Relaxed point defects in Cu2ZnSiTe4 (I-42m)

Each is one defect in a periodic cell, named by the atoms that it adds and removes. Nearby atoms may have rearranged, and its site needn't be the most stable one. Unless it was free, the lattice is the bulk crystal's, which may come from another functional.

One interstitial Al atom (AlCu12Si6Te24Zn6, charge -1), relaxed in r2SCAN+rVV10:
49
Lattice="2.9735 -8.9206 -5.9212 2.9735 8.9206 -5.9212 8.9206 -2.9735 5.9212" pbc="T T T"
Cu 5.869 -2.934 -8.889
Cu 8.863 -0.043 -8.831
Cu 5.925 3.044 -8.811
Te 7.405 -4.45 -7.554
Te 4.463 -1.438 -7.417
Te 7.404 1.484 -7.439
Te 10.424 -1.472 -7.268
Te 4.609 4.627 -7.33
Zn 3.029 3.055 -5.97
Si 5.907 -5.827 -5.947
Zn 8.834 -3.069 -5.856
Si 5.949 0.017 -5.925
Si 11.946 0.049 -5.808
Te 7.352 -7.415 -4.48
Te 10.446 -4.54 -4.363
Te 4.435 -4.443 -4.398
Te 7.417 -1.404 -4.393
Te 4.517 1.484 -4.424
Te 7.546 4.264 -4.374
Te 4.253 7.566 -4.38
Te 13.379 -1.426 -4.339
Te 10.484 1.485 -4.327
Cu 8.902 -6.043 -2.993
Cu 6.003 -3.005 -3.035
Cu 11.903 -2.98 -2.98
Cu 2.991 0.029 -3.037
Cu 8.944 0.019 -2.944
Cu 5.97 2.929 -2.93
Cu 11.944 2.978 -2.868
Cu 8.871 5.888 -2.908
Te 4.471 -1.517 -1.696
Te 7.534 -4.427 -1.58
Te 10.425 -1.499 -1.556
Te 1.556 1.568 -1.599
Te 10.372 -7.512 -1.536
Te 7.496 1.517 -1.499
Te 10.403 4.451 -1.492
Zn 5.943 -0.047 -0.095
Zn 11.869 -11.721 -0.045
Zn 6.089 -6.003 -0.023
Zn 11.855 -5.95 0.006
Si 9.037 -3.02 -0.013
Si 8.937 2.995 0.004
Si 3.167 -2.774 0.221
Te 10.402 -4.469 1.547
Te 7.479 -1.603 1.456
Te 10.338 1.525 1.528
Al 4.521 -1.423 1.711
Cu 8.873 -0.039 2.906

One interstitial Al atom (AlCu12Si6Te24Zn6, atomic moments summing to 0.5 μB), relaxed in r2SCAN+rVV10:
49
Lattice="2.9735 -8.9206 -5.9212 2.9735 8.9206 -5.9212 8.9206 -2.9735 5.9212" pbc="T T T"
Cu 5.859 -2.981 -8.86
Cu 8.87 -0.038 -8.815
Cu 5.922 3.039 -8.807
Te 7.357 -4.509 -7.496
Te 4.465 -1.448 -7.418
Te 7.384 1.469 -7.433
Te 10.414 -1.486 -7.266
Te 4.608 4.624 -7.338
Zn 3.03 3.046 -5.964
Si 5.863 -5.901 -5.941
Si 5.935 0.004 -5.915
Zn 8.812 -3.099 -5.832
Si 11.936 0.042 -5.822
Te 7.358 -7.403 -4.453
Te 4.452 -4.477 -4.392
Te 7.409 -1.412 -4.384
Te 4.5 1.47 -4.412
Te 7.47 4.315 -4.36
Te 10.446 -4.534 -4.34
Te 13.345 -1.414 -4.317
Te 10.489 1.465 -4.318
Te 4.305 7.482 -4.346
Cu 8.907 -6.025 -2.965
Cu 6.002 -3.016 -3.038
Cu 2.965 0.019 -3.036
Cu 11.888 -2.972 -2.943
Cu 8.942 0.002 -2.94
Cu 5.933 2.925 -2.914
Cu 11.939 2.973 -2.865
Cu 8.878 5.888 -2.902
Te 4.466 -1.522 -1.712
Te 7.498 -4.445 -1.56
Te 1.512 1.508 -1.566
Te 10.359 -7.516 -1.528
Te 10.391 -1.513 -1.52
Te 7.502 1.528 -1.516
Te 10.382 4.424 -1.48
Zn 5.956 -0.031 -0.115
Zn 11.835 -11.788 0.021
Zn 6.043 -6.013 0.009
Zn 11.857 -5.956 0.013
Si 8.99 -3.037 -0.016
Si 8.919 2.98 0.029
Si 3.175 -2.765 0.176
Te 10.37 -4.462 1.543
Te 7.484 -1.598 1.479
Te 10.328 1.498 1.535
Al 4.526 -1.417 1.719
Cu 8.873 -0.044 2.945

One interstitial Al atom (AlCu32Si16Te64Zn16, charge +3), relaxed in r2SCAN+rVV10:
129
Lattice="0 -11.8941 -11.8424 -11.8941 0 -11.8424 11.8941 0 -11.8424" pbc="T T T"
Cu -2.964 -11.882 -32.554
Cu -0.029 -8.944 -32.528
Te 1.404 -10.485 -31.122
Si -5.93 -11.868 -29.589
Zn -2.988 -8.923 -29.586
Zn 2.84 -9.032 -29.481
Te -1.451 -10.452 -28.06
Te 4.514 -10.459 -28.039
Te 1.423 -7.366 -28.032
Cu -0.007 -8.933 -26.633
Cu 5.947 -8.917 -26.622
Cu 2.976 -5.94 -26.62
Te -4.43 -10.374 -25.228
Te 1.53 -10.36 -25.207
Te 7.487 -10.364 -25.221
Te -1.532 -7.471 -25.22
Te 4.413 -7.477 -25.213
Te 1.525 -4.403 -25.219
Zn -0.003 -11.885 -23.679
Zn 5.939 -11.863 -23.67
Si -2.941 -8.967 -23.731
Si 2.971 -8.912 -23.681
Si 8.906 -8.915 -23.677
Zn 0.018 -5.948 -23.672
Zn 5.94 -5.948 -23.674
Si -2.962 -2.955 -23.673
Si 2.973 -2.982 -23.674
Zn -0.051 -0.048 -23.678
Te -7.544 -10.401 -22.182
Te 10.364 -10.361 -22.157
Te -1.522 -4.404 -22.151
Te 1.528 -1.525 -22.153
Te -1.535 -10.349 -22.13
Te 4.41 -10.347 -22.145
Te 1.538 -7.474 -22.145
Te 7.473 -7.482 -22.143
Al -7.377 -7.378 -22.128
Te -4.351 -7.435 -22.141
Te 4.409 -4.416 -22.142
Cu -8.872 -5.999 -20.752
Cu -2.984 -11.889 -20.732
Cu 2.976 -11.878 -20.727
Cu -6.001 -8.87 -20.747
Cu 0.011 -8.911 -20.723
Cu 5.945 -8.92 -20.718
Cu -2.928 -5.901 -20.659
Cu 2.973 -5.946 -20.718
Cu 8.902 -5.95 -20.723
Cu 0.007 -2.963 -20.711
Cu 5.941 -2.989 -20.719
Cu -5.907 -2.921 -20.66
Cu 2.945 -0.022 -20.686
Te -4.53 -10.43 -19.337
Te 1.447 -10.445 -19.305
Te 7.393 -10.443 -19.299
Te -1.411 -7.386 -19.28
Te 4.502 -7.39 -19.304
Te 10.43 -7.391 -19.301
Te -4.492 -4.486 -19.274
Te 1.448 -4.499 -19.3
Te 7.38 -4.512 -19.291
Te -1.46 -1.456 -19.295
Te 4.498 -1.458 -19.302
Te -7.43 -7.425 -19.153
Si -5.98 -11.881 -17.785
Si 0 -11.888 -17.784
Zn -2.976 -8.897 -17.772
Zn 2.976 -8.914 -17.768
Si -11.892 -5.969 -17.785
Si 5.932 -5.95 -17.766
Si -5.901 -5.893 -17.704
Si 0.019 -5.922 -17.747
Zn -2.961 -2.957 -17.716
Zn 2.954 -2.971 -17.747
Si -0.039 -0.029 -17.742
Te -1.466 -10.461 -16.258
Te 10.476 -4.501 -16.261
Te 7.385 -1.408 -16.263
Te 4.496 -10.433 -16.211
Te -4.504 -7.395 -16.207
Te 1.455 -7.391 -16.214
Te 7.371 -7.38 -16.217
Te -7.403 -4.494 -16.21
Te -1.445 -4.515 -16.208
Te 4.501 -4.51 -16.22
Te -4.52 -1.438 -16.21
Te 1.433 -1.439 -16.215
Cu -2.98 -11.89 -14.811
Cu -0.041 -8.911 -14.848
Cu 5.932 -8.897 -14.771
Cu -2.972 -5.952 -14.784
Cu 2.99 -5.954 -14.774
Cu 8.95 -5.954 -14.844
Cu -5.954 -2.969 -14.787
Cu -0.014 -2.969 -14.802
Cu 5.935 -2.937 -14.847
Cu -8.915 -0.042 -14.847
Cu -2.974 -0.01 -14.8
Cu 2.958 -0.001 -14.79
Te 1.43 -10.462 -13.477
Te 7.533 -4.355 -13.466
Te -1.529 -7.49 -13.371
Te -4.424 -4.42 -13.374
Te 1.518 -4.424 -13.385
Te -7.492 -1.529 -13.37
Te -1.529 -1.526 -13.366
Te 4.421 -1.526 -13.377
Te 10.344 -1.546 -13.401
Te 4.38 -7.508 -13.273
Si 2.83 -9.058 -11.928
Zn -0.065 -5.888 -11.866
Si -2.98 -2.974 -11.854
Si 2.921 -2.93 -11.89
Zn -5.892 -0.064 -11.864
Zn 6.126 -5.757 -11.846
Te 1.486 -7.54 -10.338
Te -1.556 -4.406 -10.29
Te 4.45 -4.342 -10.298
Te -4.411 -1.553 -10.288
Te 1.535 -1.528 -10.29
Te 7.484 -1.514 -10.308
Cu 0.001 -2.98 -8.891
Te 1.46 -4.529 -7.498
Te -1.441 -1.438 -7.475
Te 4.502 -1.404 -7.44
Zn -2.978 -2.971 -5.938
Zn 2.989 -2.969 -5.937
Te 1.428 -1.462 -4.417
Cu 0.001 -2.974 -2.968

One interstitial Al atom (AlCu32Si16Te64Zn16, charge +1), loosely relaxed in r2SCAN+rVV10:
129
Lattice="0 -11.8941 -11.8424 -11.8941 0 -11.8424 11.8941 0 -11.8424" pbc="T T T"
Cu -0.061 -8.956 -32.534
Te 1.411 -10.498 -31.157
Zn -2.978 -8.951 -29.621
Si -0.008 -5.958 -29.604
Zn 2.848 -9.062 -29.509
Te -1.443 -10.472 -28.083
Te 1.427 -7.39 -28.052
Te 4.515 -10.482 -28.048
Cu -2.949 -5.956 -26.664
Cu -0.008 -8.947 -26.648
Cu 5.944 -8.931 -26.631
Cu 2.97 -5.959 -26.631
Te -4.42 -10.397 -25.249
Te 1.525 -10.381 -25.223
Te 7.485 -10.373 -25.222
Te -1.531 -7.498 -25.232
Te 4.415 -7.488 -25.216
Te 1.529 -4.42 -25.221
Si -2.939 -8.991 -23.731
Si 2.968 -8.935 -23.692
Zn 0.005 -5.96 -23.685
Zn 5.95 -5.952 -23.68
Si -8.734 -8.745 -23.605
Te 4.412 -10.369 -22.155
Te 10.35 -10.387 -22.16
Te -4.371 -7.495 -22.186
Te 1.536 -7.492 -22.154
Te 7.483 -7.488 -22.151
Te -1.54 -4.432 -22.162
Te 4.416 -4.42 -22.152
Te 1.516 -1.556 -22.159
Te -7.466 -10.509 -22.135
Te -1.524 -10.386 -22.148
Al -7.366 -7.369 -21.994
Cu -5.965 -8.971 -20.697
Cu 0.01 -8.937 -20.734
Cu 5.95 -8.932 -20.734
Cu -8.963 -5.978 -20.689
Cu -2.961 -5.958 -20.72
Cu 2.98 -5.959 -20.734
Cu -5.939 -2.979 -20.717
Cu -0.007 -2.999 -20.737
Cu 2.949 -0.076 -20.693
Te -4.475 -10.459 -19.273
Te 1.45 -10.462 -19.305
Te 7.389 -10.471 -19.317
Te -1.439 -7.413 -19.311
Te 4.511 -7.4 -19.311
Te 10.438 -7.384 -19.296
Te -4.507 -4.525 -19.318
Te 1.441 -4.521 -19.317
Te 7.402 -4.505 -19.305
Te -1.455 -1.47 -19.323
Te 4.524 -1.469 -19.299
Te -7.434 -7.446 -19.144
Si 0.01 -11.892 -17.757
Zn 2.98 -8.923 -17.767
Si -0.003 -5.957 -17.783
Si 5.953 -5.952 -17.789
Zn -2.976 -2.986 -17.771
Zn 2.957 -2.987 -17.78
Zn 8.923 -2.978 -17.758
Si -0.029 -0.04 -17.773
Si 5.946 -0.016 -17.765
Zn -2.938 -8.927 -17.732
Si -5.904 -5.913 -17.716
Zn -8.921 -2.948 -17.73
Te 7.422 -7.378 -16.264
Te 4.529 -4.484 -16.263
Te 4.511 -10.475 -16.246
Te -1.406 -10.448 -16.203
Te -4.504 -7.402 -16.211
Te 1.43 -7.397 -16.246
Te -7.393 -4.514 -16.21
Te -1.45 -4.525 -16.245
Te 10.476 -4.499 -16.223
Te -4.513 -1.461 -16.246
Te 1.434 -1.456 -16.241
Te 7.404 -1.428 -16.225
Cu 6.006 -8.953 -14.893
Cu 2.962 -5.911 -14.893
Cu -2.952 -11.889 -14.8
Cu 2.97 -11.853 -14.768
Cu 0.055 -8.94 -14.766
Cu -2.968 -5.955 -14.798
Cu -11.878 -2.959 -14.799
Cu -5.943 -2.978 -14.798
Cu -0.007 -2.992 -14.826
Cu 5.956 -2.964 -14.821
Cu -2.969 -0.029 -14.827
Cu 2.957 -0.023 -14.802
Te 4.459 -7.455 -13.576
Te -1.526 -7.498 -13.393
Te -4.411 -4.422 -13.379
Te 1.52 -4.44 -13.406
Te 7.527 -4.383 -13.418
Te -7.486 -1.539 -13.393
Te -1.527 -1.549 -13.396
Te 4.411 -1.545 -13.389
Te 10.399 -1.505 -13.371
Te 1.625 -10.284 -13.301
Zn 5.977 -5.935 -11.996
Zn 0.06 -11.841 -11.868
Zn -0.065 -5.91 -11.867
Si -2.97 -2.977 -11.852
Si 2.916 -2.952 -11.888
Si 8.949 -2.954 -11.857
Zn -5.905 -0.072 -11.867
Zn -0.011 -0.019 -11.856
Si -2.971 -8.925 -11.845
Si -8.917 -2.981 -11.846
Zn 5.943 -0.002 -11.844
Te 1.396 -7.475 -10.294
Te -1.541 -4.402 -10.302
Te 4.416 -4.385 -10.345
Te 7.471 -1.551 -10.32
Te -4.394 -1.548 -10.302
Te 1.519 -1.535 -10.307
Cu -2.975 -5.949 -8.893
Cu -5.935 -2.99 -8.895
Cu -0.001 -2.974 -8.879
Cu -2.964 -0.01 -8.878
Cu 2.975 -0.009 -8.891
Cu 8.912 -0.023 -8.896
Te 4.497 -1.459 -7.467
Te 1.444 -4.486 -7.429
Te -1.434 -1.445 -7.447
Si 5.947 -0.015 -5.941
Te 1.457 -1.414 -4.362

One interstitial Al atom (AlCu32Si16Te64Zn16, charge +2, atomic moments summing to 0.6 μB), relaxed in r2SCAN+rVV10:
129
Lattice="0 -11.8941 -11.8424 -11.8941 0 -11.8424 11.8941 0 -11.8424" pbc="T T T"
Cu -0.038 -8.951 -32.524
Te 1.409 -10.485 -31.117
Si -5.942 -11.89 -29.605
Zn -2.981 -8.937 -29.605
Zn 2.847 -9.04 -29.473
Te -1.454 -10.462 -28.064
Te 4.513 -10.477 -28.035
Te 1.415 -7.377 -28.035
Cu -5.934 -8.928 -26.66
Cu -2.958 -5.964 -26.667
Cu -0.014 -8.942 -26.633
Cu 5.941 -8.927 -26.621
Cu 2.968 -5.953 -26.62
Te -4.423 -10.381 -25.229
Te 1.523 -10.373 -25.211
Te 7.48 -10.372 -25.215
Te -1.535 -7.486 -25.22
Te 4.413 -7.482 -25.208
Te 1.524 -4.415 -25.215
Zn 5.936 -11.883 -23.673
Si -2.937 -8.98 -23.721
Si 2.966 -8.925 -23.681
Si 8.91 -8.922 -23.68
Zn 0.009 -5.957 -23.673
Zn 5.945 -5.946 -23.674
Si 2.969 -2.979 -23.679
Te -7.519 -10.431 -22.164
Te -1.53 -4.416 -22.15
Te -1.53 -10.373 -22.134
Te 4.407 -10.359 -22.145
Te 10.356 -10.37 -22.15
Te -4.353 -7.467 -22.15
Te 1.534 -7.486 -22.143
Te 7.472 -7.488 -22.143
Te 4.404 -4.419 -22.144
Te 1.522 -1.535 -22.148
Al -7.377 -7.376 -22.035
Cu 2.972 -11.89 -20.724
Cu -5.983 -8.914 -20.706
Cu 0.005 -8.925 -20.725
Cu 5.942 -8.925 -20.721
Cu -8.913 -5.981 -20.705
Cu 2.97 -5.953 -20.719
Cu 8.904 -5.951 -20.723
Cu -2.942 -5.924 -20.682
Cu -0.003 -2.979 -20.715
Cu 5.941 -2.991 -20.724
Cu -5.922 -2.944 -20.682
Cu -2.976 -0.004 -20.714
Cu 2.943 -0.035 -20.681
Te -4.51 -10.453 -19.304
Te 1.443 -10.454 -19.302
Te 7.386 -10.455 -19.302
Te -1.429 -7.4 -19.291
Te 4.501 -7.395 -19.302
Te 10.435 -7.386 -19.299
Te -4.499 -4.502 -19.29
Te 1.441 -4.509 -19.3
Te 7.382 -4.512 -19.296
Te -1.458 -1.461 -19.299
Te 4.507 -1.461 -19.299
Te -7.432 -7.433 -19.127
Zn -2.973 -8.908 -17.758
Zn 2.975 -8.922 -17.765
Si 5.937 -5.953 -17.771
Si 11.883 -5.962 -17.767
Si 0.003 -5.941 -17.761
Zn -8.911 -2.972 -17.759
Zn 2.956 -2.979 -17.76
Zn 8.914 -2.981 -17.766
Si 5.928 -0.007 -17.767
Si -5.896 -5.893 -17.697
Zn -2.968 -2.967 -17.737
Si -0.037 -0.034 -17.745
Te -1.453 -10.46 -16.237
Te 4.503 -10.455 -16.225
Te -4.507 -7.398 -16.2
Te 1.439 -7.393 -16.228
Te 7.386 -7.388 -16.236
Te -7.4 -4.504 -16.199
Te -1.449 -4.518 -16.222
Te 4.504 -4.507 -16.232
Te 10.463 -4.508 -16.234
Te 1.429 -1.453 -16.222
Te -4.52 -1.448 -16.224
Te 7.385 -1.431 -16.237
Cu -0.019 -8.919 -14.824
Cu -2.972 -5.95 -14.786
Cu 2.969 -5.941 -14.816
Cu -11.893 -2.976 -14.803
Cu -5.949 -2.97 -14.786
Cu -0.016 -2.981 -14.803
Cu 5.933 -2.958 -14.825
Cu -2.978 -0.019 -14.805
Cu 2.951 -0.016 -14.791
Cu 8.918 -0.002 -14.804
Te 1.493 -10.402 -13.427
Te -1.529 -7.488 -13.373
Te 4.423 -7.477 -13.398
Te -4.418 -4.418 -13.373
Te 1.518 -4.427 -13.386
Te 7.518 -4.377 -13.432
Te -7.488 -1.53 -13.373
Te -1.533 -1.535 -13.376
Te 4.409 -1.536 -13.378
Te 10.363 -1.533 -13.386
Si 2.933 -8.958 -11.901
Zn -0.063 -5.896 -11.86
Zn 6.043 -5.853 -11.899
Si 2.914 -2.937 -11.878
Zn -5.895 -0.063 -11.861
Si -2.978 -2.975 -11.848
Si 8.933 -2.959 -11.839
Zn -0.005 -0.006 -11.843
Zn 11.879 -0.011 -11.843
Te 1.462 -7.519 -10.318
Te -1.556 -4.407 -10.289
Te 4.43 -4.354 -10.307
Te -4.408 -1.554 -10.287
Te 1.522 -1.53 -10.292
Te 7.479 -1.529 -10.306
Cu -0.008 -2.976 -8.884
Cu -2.976 -0.007 -8.881
Te 1.439 -4.51 -7.463
Te -1.445 -1.446 -7.459
Te 4.496 -1.432 -7.448
Si -0.003 0.001 -5.931
Te 1.433 -1.451 -4.397
Cu 2.976 -0.02 -2.982

One interstitial S atom (Cu12SSi6Te24Zn6, charge -2), loosely relaxed in r2SCAN+rVV10:
49
Lattice="2.9735 -8.9206 -5.9212 2.9735 8.9206 -5.9212 8.9206 -2.9735 5.9212" pbc="T T T"
Cu 6.169 -2.754 -8.794
Te 10.489 -1.455 -7.451
Te 4.498 -1.395 -7.498
Te 7.421 1.424 -7.451
Te 4.59 4.542 -7.486
Te 7.412 -4.457 -7.395
Zn 3.024 -3.021 -5.96
Si 5.936 -5.939 -5.918
Zn 9.052 -3.047 -5.872
Si 5.962 -0.032 -5.936
Zn 8.923 2.952 -5.865
Te 4.376 1.362 -4.518
Te 7.279 4.525 -4.478
Te 7.422 -7.3 -4.424
Te 10.528 -4.569 -4.361
Te 4.518 -4.498 -4.387
Te 7.406 -1.51 -4.446
Te 13.333 -1.461 -4.372
Te 10.477 1.397 -4.366
Te 4.617 7.533 -4.436
Cu 5.572 3.142 -3.28
Cu 6.061 -8.861 -2.951
Cu 3.004 -5.972 -2.979
Cu 8.817 0.009 -3.008
Cu 8.922 -5.89 -2.925
Cu 5.959 -2.968 -2.941
Cu 11.801 -2.892 -2.897
Cu 2.911 -0.01 -2.928
Cu 11.886 2.966 -2.915
Cu 8.74 5.609 -2.751
Te 7.391 1.878 -2.083
Te 10.381 -7.488 -1.556
Te 4.531 -1.395 -1.559
Te 7.448 -4.442 -1.49
Te 10.214 -1.492 -1.476
Te 1.478 1.579 -1.542
Te 10.297 4.199 -1.361
Zn 5.984 0.454 -0.327
Si 3.037 -2.833 -0.073
Zn 11.883 0.054 -0.067
Zn 11.844 5.904 -0.072
Si 8.968 -8.91 0.004
Si 8.912 -3.087 0.139
Si 8.782 2.523 0.111
S 7.947 0.632 0.801
Te 10.464 -4.558 1.524
Te 10.777 1.635 1.648
Te 7.611 -2.103 1.955
Cu 8.986 0.129 2.796

One interstitial S atom (Cu12SSi6Te24Zn6), relaxed in r2SCAN+rVV10:
49
Lattice="2.9735 -8.9206 -5.9212 2.9735 8.9206 -5.9212 8.9206 -2.9735 5.9212" pbc="T T T"
Cu 5.987 -3.023 -8.883
Te 7.424 -4.546 -7.45
Te 4.542 -1.501 -7.455
Te 7.314 1.486 -7.483
Te 4.585 4.639 -7.455
Te 10.278 -1.372 -7.348
Zn 3.108 3.071 -6.012
Si 5.936 -5.925 -5.914
Si 5.925 0.014 -5.934
Zn 8.848 -2.997 -5.842
Te 13.397 -1.342 -4.488
Te 10.459 1.673 -4.532
Te 7.379 -7.341 -4.364
Te 10.469 -4.526 -4.396
Te 4.529 -4.438 -4.389
Te 7.373 -1.375 -4.36
Te 4.459 1.444 -4.434
Te 7.321 4.496 -4.366
Te 4.483 7.424 -4.37
Cu 12.139 -3.114 -3.156
Cu 9.015 0.145 -3.196
Cu 5.895 -8.849 -2.967
Cu 2.967 -5.852 -2.984
Cu 2.97 0.029 -2.953
Cu 8.907 -5.902 -2.939
Cu 5.917 -2.876 -2.933
Cu 5.948 2.87 -2.934
Cu 11.879 3.015 -2.907
Cu 8.634 5.852 -2.688
Te 10.854 -1.245 -2.083
Te 10.343 -7.448 -1.553
Te 7.451 -4.342 -1.569
Te 4.44 -1.436 -1.482
Te 7.527 1.443 -1.546
Te 1.525 1.555 -1.549
Te 10.304 4.398 -1.491
Zn 5.852 -5.833 -0.109
S 9.392 -1.268 -0.145
Si 8.866 -8.846 -0.025
Zn 11.856 -5.941 -0.003
Si 3.006 -2.879 0.034
Si 8.913 2.91 0.02
Zn 5.995 0.003 0.108
Si 8.589 -3.118 0.347
Te 10.383 1.503 1.544
Te 10.368 -4.431 1.583
Te 7.181 -1.602 1.88
Cu 8.871 -0.003 2.97
Zn 8.935 -2.979 5.871

One interstitial S atom (Cu12SSi6Te24Zn6, charge -1, atomic moments summing to 0.7 μB), loosely relaxed in r2SCAN+rVV10:
49
Lattice="2.9735 -8.9206 -5.9212 2.9735 8.9206 -5.9212 8.9206 -2.9735 5.9212" pbc="T T T"
Cu 6.141 -2.775 -8.798
Te 4.502 -1.385 -7.491
Te 7.414 1.438 -7.45
Te 4.586 4.535 -7.484
Te 7.416 -4.449 -7.4
Te 10.461 -1.439 -7.431
Zn 3.029 -3.029 -5.98
Si 5.931 -5.915 -5.925
Zn 9.031 -3.038 -5.853
Si 5.97 -0.021 -5.931
Zn 8.937 2.963 -5.896
Te 4.402 1.377 -4.496
Te 7.322 4.55 -4.469
Te 7.383 -7.297 -4.399
Te 10.524 -4.575 -4.355
Te 4.519 -4.486 -4.386
Te 7.406 -1.492 -4.426
Te 13.334 -1.454 -4.375
Te 10.486 1.424 -4.376
Te 4.586 7.522 -4.437
Cu 5.628 3.155 -3.257
Cu 3.006 -5.966 -2.986
Cu 8.83 0.039 -3.021
Cu 6.024 -8.874 -2.948
Cu 8.924 -5.902 -2.922
Cu 5.973 -2.97 -2.938
Cu 11.817 -2.899 -2.91
Cu 2.932 -0.024 -2.942
Cu 11.902 2.97 -2.92
Cu 8.734 5.65 -2.708
Te 7.368 1.829 -2.015
Te 10.383 -7.514 -1.574
Te 1.494 1.57 -1.563
Te 7.477 -4.421 -1.486
Te 10.233 -1.481 -1.505
Te 4.519 -1.426 -1.542
Te 10.305 4.201 -1.376
Zn 5.907 0.431 -0.273
Si 3.016 -2.854 -0.058
Zn 11.899 0.026 -0.076
Zn 11.826 5.921 -0.075
Si 8.963 -8.911 0.005
Si 8.961 -3.068 0.116
Si 8.781 2.551 0.118
S 7.947 0.611 0.766
Te 10.475 -4.559 1.514
Te 10.746 1.617 1.641
Te 7.622 -2.093 1.959
Cu 8.97 0.044 2.716

One interstitial Fe atom (Cu12FeSi6Te24Zn6, charge +2, atomic moments summing to 3.8 μB), loosely relaxed in r2SCAN+rVV10:
49
Lattice="2.9735 -8.9206 -5.9212 2.9735 8.9206 -5.9212 8.9206 -2.9735 5.9212" pbc="T T T"
Cu 8.921 -0.026 -8.87
Cu 5.91 -2.995 -8.831
Te 4.499 -1.419 -7.453
Te 7.399 1.454 -7.47
Te 4.502 4.527 -7.492
Te 7.378 -4.512 -7.442
Te 10.437 -1.436 -7.386
Si 5.895 -5.932 -5.936
Zn 8.855 -3.001 -5.87
Zn 2.983 -2.929 -5.898
Si 5.957 0.009 -5.926
Zn 2.995 2.998 -5.937
Te 7.39 -7.375 -4.383
Te 4.51 -4.48 -4.372
Te 10.446 -4.482 -4.371
Te 7.394 -1.405 -4.375
Te 13.318 -1.421 -4.364
Te 4.53 1.469 -4.407
Te 10.466 1.472 -4.382
Te 7.371 4.464 -4.406
Te 4.426 7.387 -4.392
Cu 2.979 -5.93 -2.965
Cu 8.943 -5.948 -2.953
Cu 5.977 -2.961 -2.965
Cu 2.994 0.036 -2.98
Cu 8.946 0.018 -2.971
Cu 11.886 -2.956 -2.942
Cu 5.925 2.979 -2.934
Te 7.488 -4.405 -1.559
Te 1.524 1.536 -1.571
Te 7.529 1.584 -1.578
Te 10.347 4.456 -1.559
Te 10.391 -7.444 -1.524
Te 4.444 -1.495 -1.545
Te 10.366 -1.504 -1.53
Zn 6.034 0.125 -0.058
Zn 11.85 -11.808 -0.031
Si 8.964 -8.856 0.022
Zn 6.006 -5.949 -0.038
Si 2.966 -2.951 -0.001
Si 8.93 -2.967 -0.028
Si 8.917 3.024 0.011
Fe 4.394 -1.5 1.401
Te 10.362 -4.372 1.544
Te 7.475 -1.479 1.525
Te 10.367 1.555 1.51
Cu 5.899 -2.922 2.941
Cu 8.926 -5.902 2.964
Cu 8.926 0.044 2.966

One interstitial Fe atom (Cu12FeSi6Te24Zn6, charge +4, atomic moments summing to 3.8 μB), loosely relaxed in r2SCAN+rVV10:
49
Lattice="2.9735 -8.9206 -5.9212 2.9735 8.9206 -5.9212 8.9206 -2.9735 5.9212" pbc="T T T"
Cu 8.938 -0.036 -8.898
Cu 5.907 -2.988 -8.837
Te 4.481 -1.424 -7.453
Te 7.413 1.453 -7.48
Te 4.496 4.503 -7.49
Te 7.379 -4.5 -7.439
Te 10.427 -1.455 -7.395
Si 5.898 -5.928 -5.941
Zn 8.849 -2.998 -5.86
Zn 2.978 -2.934 -5.893
Si 5.958 0.016 -5.944
Zn 3.001 2.998 -5.92
Te 7.394 -7.373 -4.388
Te 4.505 -4.48 -4.369
Te 10.448 -4.481 -4.373
Te 7.38 -1.404 -4.368
Te 13.316 -1.416 -4.36
Te 4.538 1.468 -4.397
Te 10.477 1.47 -4.381
Te 7.376 4.474 -4.408
Te 4.435 7.378 -4.386
Cu 2.988 -5.935 -2.973
Cu 8.936 -5.93 -2.961
Cu 5.959 -2.947 -2.962
Cu 8.959 0.015 -2.993
Cu 2.986 0.058 -2.979
Cu 8.893 5.968 -2.955
Cu 11.881 -2.944 -2.948
Cu 5.928 2.997 -2.94
Te 7.471 -4.408 -1.558
Te 1.501 1.533 -1.556
Te 7.529 1.58 -1.601
Te 10.373 4.443 -1.55
Te 10.375 -7.434 -1.523
Te 4.43 -1.485 -1.533
Te 10.369 -1.494 -1.517
Zn 6.04 0.149 -0.061
Zn 11.852 -11.818 -0.013
Si 8.954 -8.871 0.006
Zn 6.005 -5.958 -0.034
Si 2.949 -2.959 -0.009
Si 8.919 -2.962 -0.025
Si 8.921 3.021 -0.002
Fe 4.455 -1.528 1.41
Te 10.362 -4.369 1.547
Te 7.457 -1.474 1.537
Te 10.358 1.556 1.519
Cu 8.945 -5.911 2.952
Cu 8.921 0.057 2.97

One interstitial Fe atom (Cu12FeSi6Te24Zn6, atomic moments summing to 3.5 μB), relaxed in r2SCAN+rVV10:
49
Lattice="2.9735 -8.9206 -5.9212 2.9735 8.9206 -5.9212 8.9206 -2.9735 5.9212" pbc="T T T"
Cu 6.043 -3.054 -8.852
Cu 8.862 0.027 -8.9
Te 4.575 -1.502 -7.473
Te 7.377 1.485 -7.465
Te 4.507 4.56 -7.507
Te 7.474 -4.568 -7.432
Te 10.378 -1.38 -7.427
Zn 3.097 2.917 -6.028
Si 5.899 -5.88 -5.918
Zn 8.898 -2.946 -5.895
Si 5.986 -0.004 -5.923
Si 5.931 5.947 -5.914
Te 13.399 -1.373 -4.453
Te 10.405 -4.451 -4.405
Te 4.479 -4.406 -4.395
Te 7.412 -1.429 -4.376
Te 4.496 1.399 -4.426
Te 10.447 1.485 -4.405
Te 7.363 4.467 -4.394
Te 4.481 7.383 -4.396
Te 7.314 -7.293 -4.338
Cu 12.147 -3.126 -3.186
Cu 2.988 -5.889 -2.973
Cu 2.958 0.008 -2.955
Cu 5.954 2.877 -2.992
Cu 8.905 -5.875 -2.94
Cu 5.945 -2.923 -2.943
Cu 9.016 -0.047 -2.93
Cu 8.714 5.821 -2.751
Te 10.615 -1.603 -1.726
Te 1.527 1.564 -1.552
Te 10.364 -7.416 -1.546
Te 7.502 -4.307 -1.513
Te 4.389 -1.515 -1.512
Te 7.453 1.384 -1.508
Te 10.37 4.414 -1.521
Si 8.917 -8.871 -0.018
Zn 5.982 -5.896 -0.041
Zn 11.843 -5.852 0.011
Si 8.914 -2.776 0.002
Si 8.911 2.953 0.042
Fe 8.988 -0.478 0.062
Zn 5.777 0.022 0.107
Te 10.31 -4.315 1.513
Te 10.487 1.387 1.52
Te 7.203 -1.521 1.716
Cu 8.912 -5.896 2.925
Cu 8.861 -0.009 2.899
Zn 8.94 -2.959 5.879
